Relaxed structures: P63/mmc AuSn(0001) on Pbcn V2C(010)

4 cells of AuSn(0001) on 3 of V2C(010), with [11-20] along [100]; the film is strained by +3.9% and −0.2% in the plane and −1.0% along its normal. The learned potential PET-MAD placed the film on the substrate, for up to three pairs of terminations. DFT then relaxed up to 6 Å on each side of the interface, with the rest of the substrate held and the rest of the film rigid, and the same atoms of each slab alone.

The interface (20 Au, 30 C, 20 Sn and 60 V atoms), relaxed in r2SCAN+rVV10:
130
Lattice="4.5037 0 0 0 14.9909 0 0 0 40.32" pbc="T T F"
C 0.001 1.245 7.028
C 0.001 6.242 7.028
C 0.001 11.239 7.028
V 3.382 2.794 7.156
V 1.121 4.696 7.158
V 3.382 7.791 7.156
V 1.121 9.693 7.158
V 3.382 12.788 7.156
V 1.121 14.69 7.158
V 3.278 0.342 8.37
V 1.227 2.15 8.368
V 3.278 5.339 8.37
V 1.227 7.147 8.368
V 3.278 10.336 8.37
V 1.227 12.144 8.368
C 0.001 3.744 8.45
C 0.001 8.741 8.45
C 0.001 13.738 8.45
C 2.252 1.246 9.882
V 3.417 2.862 9.924
V 1.085 4.627 9.927
C 2.252 6.243 9.882
V 3.417 7.859 9.924
V 1.085 9.624 9.927
C 2.252 11.24 9.882
V 3.417 12.857 9.924
V 1.085 14.621 9.927
V 3.404 0.373 11.263
V 1.099 2.122 11.26
C 2.252 3.745 11.307
V 3.404 5.37 11.263
V 1.099 7.119 11.26
C 2.252 8.742 11.307
V 3.404 10.367 11.263
V 1.099 12.116 11.26
C 2.252 13.739 11.307
C 0 1.249 12.728
C 0 6.246 12.728
C 0 11.243 12.728
V 3.341 2.877 12.776
V 1.162 4.618 12.776
V 3.341 7.874 12.776
V 1.162 9.615 12.776
V 3.341 12.871 12.776
V 1.162 14.612 12.776
V 3.341 0.379 14.116
V 1.162 2.12 14.116
V 3.341 5.375 14.116
V 1.162 7.117 14.116
V 3.341 10.373 14.116
V 1.162 12.114 14.116
C 0 3.748 14.165
C 0 8.745 14.165
C 0 13.742 14.165
C 2.257 1.259 15.601
C 2.249 6.236 15.605
V 3.412 7.861 15.641
V 1.095 9.612 15.632
C 2.255 11.245 15.592
V 3.414 12.876 15.633
V 1.097 14.62 15.641
V 3.411 2.89 15.655
V 1.088 4.612 15.656
V 3.432 0.396 16.983
V 1.087 2.131 16.989
V 3.41 5.363 17.001
V 1.074 7.107 16.983
C 2.252 8.732 17.01
V 3.419 10.363 16.963
V 1.104 12.123 16.973
C 2.267 13.756 17.016
C 2.246 3.747 17.054
C 0.014 11.237 18.433
C 0.016 1.283 18.467
V 1.187 4.647 18.547
C 4.488 6.234 18.486
V 3.269 7.809 18.508
V 1.218 9.639 18.488
V 3.313 12.842 18.488
V 1.262 14.693 18.507
V 3.275 2.855 18.568
C 0.058 13.74 19.736
V 3.469 0.384 19.841
V 1.109 7.127 19.839
C 4.458 8.743 19.752
V 3.393 10.364 19.78
V 1.163 12.1 19.785
V 1.058 2.147 19.905
C 4.482 3.762 19.894
V 3.345 5.387 19.884
Au 1.249 9.514 21.299
Au 3.362 12.691 21.263
Au 1.358 14.755 21.348
Au 3.099 2.938 21.478
Sn 1.184 4.881 21.654
Sn 3.361 7.63 21.715
Sn 3.67 0.588 22.796
Sn 1.545 11.639 22.877
Au 1.521 2.068 23.718
Au 3.989 5.398 23.693
Au 2.079 8.995 23.869
Au 3.979 13.044 23.917
Sn 1.762 6.515 25.102
Sn 3.88 2.934 25.212
Sn 4.081 10.365 25.265
Sn 1.755 14.185 25.346
Au 1.74 1.677 26.601
Au 3.992 5.425 26.601
Au 1.74 9.173 26.601
Au 3.992 12.92 26.601
Sn 3.99 0.464 27.983
Sn 1.738 4.212 27.983
Sn 3.99 7.96 27.983
Sn 1.738 11.707 27.983
Au 1.735 1.671 29.374
Au 3.987 5.418 29.374
Au 1.735 9.166 29.374
Au 3.987 12.914 29.374
Sn 3.991 2.888 30.781
Sn 1.74 6.635 30.781
Sn 3.991 10.383 30.781
Sn 1.74 14.131 30.781
Au 1.742 1.692 32.217
Au 3.994 5.44 32.217
Au 1.742 9.188 32.217
Au 3.994 12.935 32.217
Sn 3.994 0.483 33.313
Sn 1.742 4.231 33.313
Sn 3.994 7.979 33.313
Sn 1.742 11.726 33.313

The slab of Pbcn V2C(010) alone (30 C and 60 V atoms), relaxed in r2SCAN+rVV10:
90
Lattice="4.5037 0 0 0 14.9909 0 0 0 25.92" pbc="T T F"
C 0.001 1.245 6.538
C 0.001 6.242 6.538
C 0.001 11.239 6.538
V 3.382 2.794 6.666
V 1.121 4.696 6.668
V 3.382 7.791 6.666
V 1.121 9.693 6.668
V 3.382 12.788 6.666
V 1.121 14.69 6.668
V 3.278 0.342 7.879
V 1.227 2.15 7.878
V 3.278 5.339 7.879
V 1.227 7.147 7.878
V 3.278 10.336 7.879
V 1.227 12.144 7.878
C 0.001 3.744 7.96
C 0.001 8.741 7.96
C 0.001 13.738 7.96
C 2.252 1.246 9.392
V 3.417 2.862 9.434
V 1.085 4.627 9.436
C 2.252 6.243 9.392
V 3.417 7.859 9.434
V 1.085 9.624 9.436
C 2.252 11.24 9.392
V 3.417 12.857 9.434
V 1.085 14.621 9.436
V 3.404 0.373 10.773
V 1.099 2.122 10.77
C 2.252 3.745 10.816
V 3.404 5.37 10.773
V 1.099 7.119 10.77
C 2.252 8.742 10.816
V 3.404 10.367 10.773
V 1.099 12.116 10.77
C 2.252 13.739 10.816
C 0 1.249 12.238
C 0 6.246 12.238
C 0 11.243 12.238
V 3.341 2.877 12.286
V 1.162 4.618 12.286
V 3.341 7.874 12.286
V 1.162 9.615 12.286
V 3.341 12.871 12.286
V 1.162 14.612 12.286
V 3.341 0.379 13.626
V 1.162 2.12 13.626
V 3.341 5.375 13.626
V 1.162 7.117 13.626
V 3.341 10.373 13.626
V 1.162 12.114 13.626
C 0 3.748 13.674
C 0 8.745 13.674
C 0 13.742 13.674
C 2.252 1.249 15.104
C 2.252 6.246 15.103
C 2.252 11.243 15.103
V 3.41 2.88 15.156
V 1.094 4.616 15.156
V 3.41 7.877 15.156
V 1.094 9.613 15.156
V 3.41 12.874 15.156
V 1.094 14.61 15.156
V 3.406 0.38 16.491
V 1.098 2.118 16.491
C 2.252 3.748 16.536
V 3.406 5.377 16.491
V 1.098 7.115 16.491
C 2.252 8.745 16.536
V 3.406 10.374 16.491
V 1.098 12.112 16.491
C 2.252 13.742 16.536
C 0 1.249 17.953
C 0 6.246 17.953
C 0 11.243 17.953
V 3.278 2.834 18.056
V 1.225 4.661 18.056
V 3.278 7.831 18.057
V 1.225 9.658 18.056
V 3.278 12.828 18.057
V 1.225 14.655 18.056
V 3.417 0.348 19.284
V 1.086 2.15 19.284
C 0 3.748 19.303
V 3.417 5.346 19.284
V 1.086 7.147 19.284
C 0 8.745 19.303
V 3.417 10.343 19.284
V 1.086 12.144 19.284
C 0 13.742 19.303

The strained slab of P63/mmc AuSn(0001) alone (20 Au and 20 Sn atoms), relaxed in r2SCAN+rVV10:
40
Lattice="4.5037 0 0 0 14.9909 0 0 0 25.6" pbc="T T F"
Sn 3.577 3.041 7.109
Sn 1.963 6.758 7.137
Sn 1.565 14.299 7.103
Sn 4.018 10.467 7.192
Au 1.316 4.246 7.947
Au 1.766 11.768 7.931
Au 3.824 0.509 7.959
Au 4.231 7.926 8.092
Au 4.019 12.963 9.146
Au 1.584 1.7 9.156
Au 3.6 5.388 9.187
Au 1.944 9.265 9.161
Sn 3.913 2.866 10.504
Sn 1.519 6.684 10.465
Sn 4.092 10.401 10.535
Sn 1.76 14.125 10.495
Au 1.758 1.645 11.932
Au 4.009 5.393 11.932
Au 1.758 9.14 11.932
Au 4.009 12.888 11.932
Sn 4.007 0.432 13.315
Sn 1.756 4.18 13.315
Sn 4.007 7.927 13.315
Sn 1.756 11.675 13.315
Au 1.753 1.638 14.706
Au 4.005 5.386 14.706
Au 1.753 9.134 14.706
Au 4.005 12.882 14.706
Sn 4.009 2.855 16.112
Sn 1.757 6.603 16.112
Sn 4.009 10.351 16.112
Sn 1.757 14.098 16.112
Au 1.759 1.66 17.548
Au 4.011 5.408 17.548
Au 1.759 9.155 17.548
Au 4.011 12.903 17.548
Sn 4.011 0.451 18.645
Sn 1.76 4.199 18.645
Sn 4.011 7.946 18.645
Sn 1.76 11.694 18.645

The interface (20 Au, 30 C, 20 Sn and 60 V atoms), relaxed in r2SCAN+rVV10:
130
Lattice="4.5037 0 0 0 14.9909 0 0 0 40.32" pbc="T T F"
C 0 3.747 6.976
C 0 8.743 6.976
C 0 13.741 6.976
V 3.554 0.379 7.163
V 0.926 2.102 7.173
V 3.554 5.376 7.163
V 0.926 7.099 7.173
V 3.554 10.373 7.163
V 0.926 12.096 7.173
C 2.25 1.245 8.401
C 2.25 6.242 8.401
C 2.25 11.239 8.401
V 3.391 2.885 8.465
V 1.112 4.599 8.464
V 3.391 7.882 8.465
V 1.112 9.596 8.464
V 3.391 12.879 8.465
V 1.112 14.593 8.464
V 3.391 0.372 9.843
V 1.112 2.123 9.843
V 3.391 5.369 9.843
V 1.112 7.12 9.843
V 3.391 10.366 9.843
V 1.112 12.117 9.843
C 2.251 3.746 9.902
C 2.251 8.743 9.902
C 2.251 13.74 9.902
C 0.001 1.248 11.298
C 0.001 6.245 11.298
C 0.001 11.242 11.298
V 3.359 2.872 11.354
V 1.147 4.623 11.356
V 3.359 7.869 11.354
V 1.147 9.62 11.356
V 3.359 12.866 11.354
V 1.147 14.617 11.356
V 3.341 0.379 12.689
V 1.162 2.12 12.689
C 0 3.748 12.737
V 3.341 5.375 12.689
V 1.162 7.117 12.689
C 0 8.745 12.737
V 3.341 10.373 12.689
V 1.162 12.114 12.689
C 0 13.742 12.737
C 2.252 1.249 14.169
V 3.414 2.877 14.217
V 1.09 4.618 14.217
C 2.252 6.246 14.169
V 3.414 7.874 14.217
V 1.09 9.615 14.217
C 2.252 11.243 14.169
V 3.414 12.871 14.217
V 1.09 14.612 14.217
V 3.417 0.372 15.549
V 1.092 12.115 15.549
V 1.095 2.119 15.551
C 2.25 3.753 15.596
V 3.411 5.382 15.556
V 1.088 7.121 15.557
C 2.251 8.747 15.603
V 3.413 10.374 15.55
C 2.256 13.739 15.604
C 0.012 1.241 17.008
C 4.497 6.261 17.026
C 0.008 11.254 17.012
V 3.347 2.879 17.059
V 1.154 4.618 17.075
V 3.329 7.892 17.099
V 1.157 9.607 17.09
V 3.355 12.891 17.094
V 1.17 14.595 17.086
V 3.408 0.38 18.422
V 1.13 2.104 18.419
V 3.381 5.388 18.429
V 1.106 7.137 18.442
V 3.372 10.393 18.392
V 1.148 12.107 18.427
C 4.494 3.727 18.469
C 4.478 8.77 18.524
C 0.022 13.738 18.527
C 2.258 1.241 19.84
V 3.193 2.915 19.781
V 1.229 4.581 19.762
C 2.238 6.266 19.839
V 1.267 9.614 19.835
C 2.305 11.27 19.844
V 3.214 7.964 19.898
V 3.263 12.95 19.889
V 1.333 14.554 19.854
Au 3.74 0.559 21.312
Au 3.533 5.074 21.309
Au 0.896 7.264 21.342
Au 0.872 12.124 21.359
Sn 3.472 10.24 21.638
Sn 0.789 3.032 22.021
Sn 1.777 14.263 22.697
Sn 3.076 7.085 23.092
Au 2.685 11.858 23.745
Au 2.328 4.457 23.816
Au 0.113 1.078 23.878
Au 0.77 8.417 23.925
Sn 2.855 9.57 25.241
Sn 2.488 2.054 25.275
Sn 0.36 13.225 25.267
Sn 0.304 5.697 25.384
Au 0.372 0.783 26.639
Au 2.624 4.531 26.639
Au 0.372 8.279 26.639
Au 2.624 12.027 26.639
Sn 0.37 3.318 28.022
Sn 2.622 7.066 28.022
Sn 0.37 10.813 28.022
Sn 2.622 14.561 28.022
Au 0.367 0.777 29.413
Au 2.619 4.524 29.413
Au 0.367 8.272 29.413
Au 2.619 12.02 29.413
Sn 2.623 1.994 30.82
Sn 0.371 5.741 30.82
Sn 2.623 9.489 30.82
Sn 0.371 13.237 30.82
Au 0.374 0.798 32.256
Au 2.625 4.546 32.256
Au 0.374 8.294 32.256
Au 2.625 12.042 32.256
Sn 0.374 3.337 33.352
Sn 2.626 7.085 33.352
Sn 0.374 10.832 33.352
Sn 2.626 14.58 33.352

The slab of Pbcn V2C(010) alone (30 C and 60 V atoms), relaxed in r2SCAN+rVV10:
90
Lattice="4.5037 0 0 0 14.9909 0 0 0 26.88" pbc="T T F"
C 0 3.747 6.963
C 0 8.743 6.963
C 0 13.741 6.963
V 3.554 0.379 7.149
V 3.554 5.376 7.149
V 3.554 10.373 7.149
V 0.926 2.102 7.16
V 0.926 7.099 7.16
V 0.926 12.096 7.16
C 2.25 1.245 8.388
C 2.25 6.242 8.388
C 2.25 11.239 8.388
V 3.391 2.885 8.451
V 1.112 4.599 8.45
V 3.391 7.882 8.451
V 1.112 9.596 8.45
V 3.391 12.879 8.451
V 1.112 14.593 8.45
V 3.391 0.372 9.829
V 1.112 2.123 9.83
V 3.391 5.369 9.829
V 1.112 7.12 9.83
V 3.391 10.366 9.829
V 1.112 12.117 9.83
C 2.251 3.746 9.888
C 2.251 8.743 9.888
C 2.251 13.74 9.888
C 0.001 1.248 11.285
V 3.359 2.872 11.34
V 1.147 4.623 11.343
C 0.001 6.245 11.285
V 3.359 7.869 11.34
V 1.147 9.62 11.343
C 0.001 11.242 11.285
V 3.359 12.866 11.34
V 1.147 14.617 11.343
V 3.341 0.379 12.676
V 1.162 2.12 12.676
C 0 3.748 12.724
V 3.341 5.375 12.676
V 1.162 7.117 12.676
C 0 8.745 12.724
V 3.341 10.373 12.676
V 1.162 12.114 12.676
C 0 13.742 12.724
C 2.252 1.249 14.156
V 3.414 2.877 14.204
V 1.09 4.618 14.204
C 2.252 6.246 14.156
V 3.414 7.874 14.204
V 1.09 9.615 14.204
C 2.252 11.243 14.156
V 3.414 12.871 14.204
V 1.09 14.612 14.204
V 3.411 0.378 15.541
V 1.093 2.121 15.541
V 3.411 5.375 15.541
V 1.093 7.118 15.541
V 3.411 10.372 15.541
V 1.093 12.115 15.541
C 2.252 3.748 15.585
C 2.252 8.745 15.585
C 2.252 13.742 15.585
C 0 1.249 16.998
C 0 6.246 16.998
C 0 11.243 16.998
V 3.355 2.896 17.065
V 1.149 4.6 17.065
V 3.355 7.893 17.065
V 1.149 9.597 17.065
V 3.356 12.89 17.064
V 1.149 14.594 17.065
V 3.358 0.387 18.407
V 1.146 2.112 18.407
V 3.358 5.383 18.407
V 1.146 7.11 18.407
V 3.358 10.38 18.407
V 1.146 12.107 18.407
C 0 3.748 18.508
C 0 8.745 18.508
C 0 13.742 18.508
V 3.213 2.847 19.727
V 1.292 4.649 19.727
V 3.213 7.844 19.727
V 1.292 9.646 19.727
V 3.212 12.841 19.726
V 1.291 14.643 19.728
C 2.252 1.25 19.89
C 2.252 6.247 19.89
C 2.252 11.244 19.89

The interface (20 Au, 30 C, 20 Sn and 60 V atoms), relaxed in r2SCAN+rVV10:
130
Lattice="4.5037 0 0 0 14.9909 0 0 0 40.32" pbc="T T F"
C 0.001 1.245 6.754
C 0.001 6.242 6.754
C 0.001 11.239 6.754
V 3.382 2.794 6.882
V 1.121 4.696 6.883
V 3.382 7.791 6.882
V 1.121 9.693 6.883
V 3.382 12.788 6.882
V 1.121 14.69 6.883
V 3.278 0.342 8.095
V 1.227 2.15 8.094
V 3.278 5.339 8.095
V 1.227 7.147 8.094
V 3.278 10.336 8.095
V 1.227 12.144 8.094
C 0.001 3.744 8.176
C 0.001 8.741 8.176
C 0.001 13.738 8.176
C 2.252 1.246 9.607
V 3.417 2.862 9.65
C 2.252 6.243 9.607
V 3.417 7.859 9.65
C 2.252 11.24 9.607
V 3.417 12.857 9.65
V 1.085 4.627 9.652
V 1.085 9.624 9.652
V 1.085 14.621 9.652
V 3.404 0.373 10.988
V 1.099 2.122 10.986
C 2.252 3.745 11.032
V 3.404 5.37 10.988
V 1.099 7.119 10.986
C 2.252 8.742 11.032
V 3.404 10.367 10.988
V 1.099 12.116 10.986
C 2.252 13.739 11.032
C 0 1.249 12.453
V 3.341 2.877 12.501
V 1.162 4.618 12.501
C 0 6.246 12.453
V 3.341 7.874 12.501
V 1.162 9.615 12.501
C 0 11.243 12.453
V 3.341 12.871 12.501
V 1.162 14.612 12.501
V 3.341 0.379 13.842
V 1.162 2.12 13.842
V 3.341 5.375 13.842
V 1.162 7.117 13.842
V 3.341 10.373 13.842
V 1.162 12.114 13.842
C 0 3.748 13.89
C 0 8.745 13.89
C 0 13.742 13.89
C 2.259 1.253 15.334
C 2.248 6.237 15.312
V 3.398 7.872 15.345
C 2.25 11.25 15.317
V 3.413 2.882 15.382
V 1.098 4.605 15.371
V 1.088 9.621 15.354
V 3.412 12.874 15.374
V 1.096 14.618 15.373
V 3.433 0.383 16.718
V 1.094 2.125 16.727
V 3.41 5.378 16.699
V 1.077 7.119 16.674
C 2.244 8.746 16.725
V 3.411 10.368 16.689
V 1.081 12.113 16.699
C 2.255 3.747 16.776
C 2.263 13.741 16.761
C 0.028 1.266 18.224
C 4.492 6.251 18.156
V 3.314 7.877 18.2
V 1.2 9.648 18.214
C 4.483 11.235 18.176
V 1.237 14.673 18.232
V 3.307 2.856 18.282
V 1.191 4.637 18.269
V 3.277 12.821 18.276
V 1.142 7.207 19.423
V 3.359 5.385 19.508
V 3.364 10.315 19.523
V 1.105 12.09 19.534
C 0.02 13.701 19.479
V 3.455 0.341 19.584
V 1.144 2.186 19.613
C 4.49 3.807 19.61
C 4.484 8.744 19.57
Sn 1.355 14.533 21.119
Au 3.134 7.65 21.173
Sn 3.45 2.507 21.277
Sn 1.144 9.87 21.298
Au 3.184 12.262 21.306
Sn 1.054 5.535 21.399
Au 3.688 14.808 22.623
Au 1.255 3.216 22.658
Sn 1.67 8.45 23.925
Sn 3.748 12.03 24
Sn 1.484 0.849 24.177
Sn 3.823 4.689 24.195
Au 3.928 7.298 25.112
Au 1.515 10.945 25.189
Au 3.772 14.584 25.331
Au 1.592 3.428 25.359
Sn 3.789 2.228 26.673
Sn 1.538 5.975 26.673
Sn 3.789 9.723 26.673
Sn 1.538 13.471 26.673
Au 1.538 3.441 28.056
Au 3.79 7.189 28.056
Au 1.538 10.937 28.056
Au 3.79 14.684 28.056
Sn 1.548 0.906 29.493
Sn 3.8 4.654 29.493
Sn 1.548 8.401 29.493
Sn 3.8 12.149 29.493
Au 1.551 3.463 30.816
Au 3.803 7.211 30.816
Au 1.551 10.958 30.816
Au 3.803 14.706 30.816
Sn 3.795 2.226 32.461
Sn 1.543 5.974 32.461
Sn 3.795 9.722 32.461
Sn 1.543 13.47 32.461
Au 1.542 3.418 33.577
Au 3.794 7.165 33.577
Au 1.542 10.913 33.577
Au 3.794 14.661 33.577

The strained slab of P63/mmc AuSn(0001) alone (20 Au and 20 Sn atoms), relaxed in r2SCAN+rVV10:
40
Lattice="4.5037 0 0 0 14.9909 0 0 0 25.6" pbc="T T F"
Sn 3.78 2.238 6.733
Sn 1.532 5.986 6.733
Sn 3.783 9.733 6.731
Sn 1.526 13.481 6.733
Au 1.528 3.441 7.818
Au 3.784 7.189 7.818
Au 1.531 10.935 7.817
Au 3.778 14.684 7.818
Sn 1.528 0.906 9.226
Sn 3.781 4.654 9.226
Sn 1.532 8.402 9.226
Sn 3.782 12.149 9.226
Au 1.53 3.445 10.644
Au 3.782 7.193 10.644
Au 1.53 10.941 10.643
Au 3.781 14.688 10.644
Sn 3.783 2.221 12.012
Sn 1.531 5.969 12.012
Sn 3.783 9.717 12.012
Sn 1.531 13.465 12.012
Au 1.532 3.435 13.395
Au 3.784 7.183 13.395
Au 1.532 10.931 13.395
Au 3.784 14.678 13.395
Sn 1.542 0.9 14.832
Sn 3.793 4.647 14.832
Sn 1.542 8.395 14.832
Sn 3.793 12.143 14.832
Au 1.544 3.457 16.156
Au 3.796 7.205 16.156
Au 1.544 10.952 16.156
Au 3.796 14.7 16.156
Sn 3.789 2.22 17.801
Sn 1.537 5.968 17.801
Sn 3.789 9.716 17.801
Sn 1.537 13.463 17.801
Au 1.536 3.412 18.917
Au 3.788 7.159 18.917
Au 1.536 10.907 18.917
Au 3.788 14.655 18.917
